Relaxed point defects in Sc6UC6 (P1)

Each is one defect in a periodic cell, named by the atoms that it adds and removes. Nearby atoms may have rearranged, and its site needn't be the most stable one. Unless it was free, the lattice is the bulk crystal's, which may come from another functional.

One interstitial He atom (C24HeSc24U4), relaxed in r2SCAN with the lattice free:
53
Lattice="0.0475 6.8868 -5.5157 6.8019 -5.6904 -0.0427 10.7159 -14.8838 -11.3006" pbc="T T T"
C 11.828 -8.888 -14.896
Sc 16.77 -15.746 -14.476
Sc 10.558 -7.094 -13.635
C 15.583 -14.061 -13.323
Sc 13.63 -15.142 -12.84
Sc 12.664 -9.4 -12.788
C 10.808 -10.986 -12.406
C 9.821 -5.237 -12.385
Sc 15.669 -18.024 -11.989
Sc 14.709 -12.285 -11.937
C 12.674 -13.441 -11.677
C 11.716 -7.695 -11.616
Sc 9.763 -9.172 -11.287
Sc 8.799 -3.439 -11.245
C 14.547 -16.236 -10.945
C 13.595 -10.506 -10.889
U 11.746 -11.769 -10.532
U 10.775 -6.013 -10.509
C 9.843 -13.02 -10.077
C 8.893 -7.277 -10.009
Sc 13.72 -14.534 -9.768
Sc 5.991 -3.128 -9.679
C 10.833 -10.029 -9.324
C 9.881 -4.304 -9.264
Sc 8.962 -11.202 -8.872
Sc 8.015 -5.466 -8.804
He 5.036 -1.194 -8.154
Sc 9.535 -8.26 -8.048
Sc 8.608 -2.504 -7.994
C 7.762 -9.513 -7.707
C 6.829 -3.779 -7.648
Sc 11.666 -10.543 -7.222
Sc 3.904 0.911 -7.098
C 8.857 -6.399 -6.773
C 7.887 -0.654 -6.723
Sc 6.904 -7.743 -6.305
Sc 5.965 -2.023 -6.222
C 10.72 -8.842 -6.053
C 2.958 2.594 -5.941
Sc 7.808 -4.584 -5.661
Sc 6.843 1.159 -5.607
C 5.791 -5.958 -5.263
C 4.837 -0.216 -5.22
U 2.993 -1.484 -4.857
U 2.037 4.267 -4.799
C 7.887 -8.431 -4.433
C 6.943 -2.684 -4.371
Sc 4.967 -4.26 -4.088
Sc 4.016 1.488 -4.039
C 2.079 0.251 -3.652
Sc 7.033 -6.589 -3.237
Sc 0.807 2.044 -2.373
C 5.823 -4.913 -2.072
